Relaxed structures: I4/mmm Pt2Si(100) on Fd-3m Ge(100)

2 cells of Pt2Si(100) on 3 of Ge(100), with [010] along [011]; the film is strained by +1.6% and +0.8% in the plane and −1.4% along its normal. The learned potential PET-MAD placed the film on the substrate, for up to three pairs of terminations. DFT then relaxed up to 6 Å on each side of the interface, with the rest of the substrate held and the rest of the film rigid, and the same atoms of each slab alone.

The interface (48 Ge, 6 H, 24 Pt and 12 Si atoms), relaxed in r2SCAN+rVV10:
90
Lattice="4.0008 0 0 0 12.0024 0 0 0 48" pbc="T T F"
H 1.194 2.016 7.207
H 2.812 2.007 7.213
H 1.194 6.016 7.207
H 2.812 6.008 7.213
H 1.194 10.017 7.207
H 2.812 10.009 7.213
Ge 0.005 2.009 8.152
Ge 0.005 6.01 8.152
Ge 0.005 10.011 8.152
Ge 0.003 0.008 9.529
Ge 0.003 4.009 9.529
Ge 0.003 8.01 9.529
Ge 2.004 0.005 10.938
Ge 2.004 4.005 10.938
Ge 2.004 8.006 10.938
Ge 2.001 2.004 12.359
Ge 2.001 6.005 12.359
Ge 2.001 10.006 12.359
Ge 0 2 13.776
Ge 0 6.001 13.776
Ge 0 10.002 13.776
Ge 0 0 15.19
Ge 0 4.001 15.19
Ge 0 8.002 15.19
Ge 2 0 16.605
Ge 2 4.001 16.605
Ge 2 8.002 16.605
Ge 2 2 18.02
Ge 2 6.001 18.02
Ge 2 10.002 18.02
Ge 0 2 19.434
Ge 0 6.001 19.434
Ge 0 10.002 19.434
Ge 0 0 20.849
Ge 0 4.001 20.849
Ge 0 8.002 20.849
Ge 2 0 22.263
Ge 2 4.001 22.263
Ge 2 8.002 22.263
Ge 2 2 23.677
Ge 2 6.001 23.677
Ge 2 10.002 23.677
Ge 4 2 25.105
Ge 4 5.935 25.095
Ge 4 10.064 25.092
Ge 3.999 8.001 26.399
Ge 3.999 0.032 26.574
Ge 3.999 3.963 26.581
Ge 1.998 8.005 27.776
Ge 1.998 0.072 28.018
Ge 1.998 3.928 28.031
Ge 1.996 6.121 29.277
Ge 1.996 9.891 29.276
Ge 1.996 1.992 29.741
Pt 3.996 6.278 30.96
Pt 3.996 9.757 30.959
Pt 3.995 0.671 31.097
Pt 3.995 3.382 31.116
Si 1.995 11.206 31.347
Si 1.995 4.827 31.356
Si 3.995 8.019 32.703
Pt 1.995 6.565 32.987
Pt 1.995 9.475 32.987
Pt 1.994 0.585 33.198
Si 3.995 2.017 33.153
Pt 1.994 3.445 33.207
Pt 3.995 6.575 34.922
Pt 3.995 9.461 34.922
Si 1.994 5.092 34.995
Si 1.994 10.944 34.995
Pt 3.995 0.442 35.058
Pt 3.995 3.59 35.062
Pt 1.995 0.521 36.93
Si 3.996 2.016 36.937
Pt 1.994 3.511 36.931
Pt 1.995 6.522 36.93
Si 3.996 8.017 36.937
Pt 1.994 9.512 36.931
Pt 3.994 0.48 38.837
Pt 3.993 3.552 38.835
Pt 3.994 6.481 38.837
Pt 3.993 9.553 38.835
Si 1.994 5.018 38.958
Si 1.994 11.019 38.958
Pt 1.992 0.626 40.732
Pt 1.991 3.403 40.728
Pt 1.992 6.627 40.732
Pt 1.991 9.405 40.728
Si 3.993 2.016 40.809
Si 3.993 8.017 40.809

The strained slab of I4/mmm Pt2Si(100) alone (24 Pt and 12 Si atoms), relaxed in r2SCAN+rVV10:
36
Lattice="4.0008 0 0 0 12.0024 0 0 0 23.04" pbc="T T F"
Si 1.99 4.873 6.616
Si 1.99 11.147 6.616
Pt 3.99 0.571 6.727
Pt 3.99 3.447 6.727
Pt 3.99 6.165 6.788
Pt 3.99 9.855 6.788
Si 3.99 8.01 8.42
Si 3.99 2.009 8.644
Pt 1.99 6.541 8.609
Pt 1.99 9.479 8.609
Pt 1.99 0.541 8.655
Pt 1.99 3.476 8.655
Si 1.99 5.044 10.54
Pt 3.99 6.54 10.522
Pt 3.99 9.479 10.522
Si 1.99 10.975 10.54
Pt 3.99 0.482 10.565
Pt 3.99 3.535 10.565
Pt 1.99 0.513 12.485
Si 3.991 2.009 12.492
Pt 1.99 3.504 12.486
Pt 1.99 6.515 12.485
Si 3.991 8.01 12.492
Pt 1.99 9.505 12.486
Pt 3.989 0.473 14.392
Pt 3.989 3.544 14.391
Pt 3.989 6.474 14.392
Pt 3.989 9.546 14.391
Si 1.99 5.011 14.513
Si 1.99 11.012 14.513
Pt 1.987 0.619 16.287
Pt 1.987 3.396 16.283
Pt 1.987 6.62 16.287
Pt 1.987 9.397 16.283
Si 3.988 2.009 16.364
Si 3.988 8.01 16.364
